Relaxed point defects in CuAlCd2Te4 (I-42m)

Each is one defect in a periodic cell, named by the atoms that it adds and removes. Nearby atoms may have rearranged, and its site needn't be the most stable one. Unless it was free, the lattice is the bulk crystal's, which may come from another functional.

One Cu vacancy (Al8Cd16Cu7Te32), relaxed in r2SCAN+rVV10:
63
Lattice="-12.4674 0 0 0 -12.4674 0 18.7011 18.7011 12.6013" pbc="T T T"
Al -9.349 -9.349 0.043
Cu -6.234 -6.234 0
Cu 0 -6.234 0
Al -3.119 -3.119 0.043
Cu -6.234 0 0
Te -1.513 -1.513 1.316
Te 1.513 1.513 1.316
Te -7.756 -7.756 1.427
Te -1.545 -7.773 1.414
Te -4.712 -4.712 1.427
Te 1.545 -4.694 1.414
Te -7.773 -1.545 1.414
Te -4.694 1.545 1.414
Cd -0.059 -3.083 3.094
Cd -3.083 -0.059 3.094
Cd 3.083 0.059 3.094
Cd 0.059 3.083 3.094
Cd -3.111 -6.239 3.158
Cd 3.111 -6.228 3.158
Cd -6.239 -3.111 3.158
Cd -6.228 3.111 3.158
Te 1.578 -1.578 4.846
Te -1.578 1.578 4.846
Te 4.658 -4.658 4.902
Te -1.575 -4.647 4.887
Te -4.647 -1.575 4.887
Te 4.647 1.575 4.887
Te 1.575 4.647 4.887
Te -4.658 4.658 4.902
Cu 3.103 -3.103 6.289
Al 0 0 6.266
Al 6.234 0 6.301
Cu -3.103 3.103 6.289
Cu 3.13 3.13 6.312
Al 0 6.234 6.301
Al 6.234 6.234 6.335
Cu 9.337 9.337 6.312
Te 1.576 1.576 7.699
Te 7.809 1.587 7.715
Te 10.881 4.659 7.715
Te 1.587 7.809 7.715
Te 4.659 10.881 7.715
Te 10.891 10.891 7.699
Te 4.656 4.656 7.755
Te 7.811 7.811 7.755
Cd 12.473 3.123 9.444
Cd 12.462 9.345 9.444
Cd 3.123 12.473 9.444
Cd 9.345 12.462 9.444
Cd 6.293 3.151 9.508
Cd 9.317 6.175 9.508
Cd 3.151 6.293 9.508
Cd 6.175 9.317 9.508
Te 14.007 4.689 11.187
Te 10.928 7.779 11.187
Te 7.779 10.928 11.187
Te 13.989 10.945 11.174
Te 4.689 14.007 11.187
Te 10.945 13.989 11.174
Te 7.747 4.721 11.285
Te 4.721 7.747 11.285
Al 15.583 9.352 12.559
Al 9.352 15.583 12.559
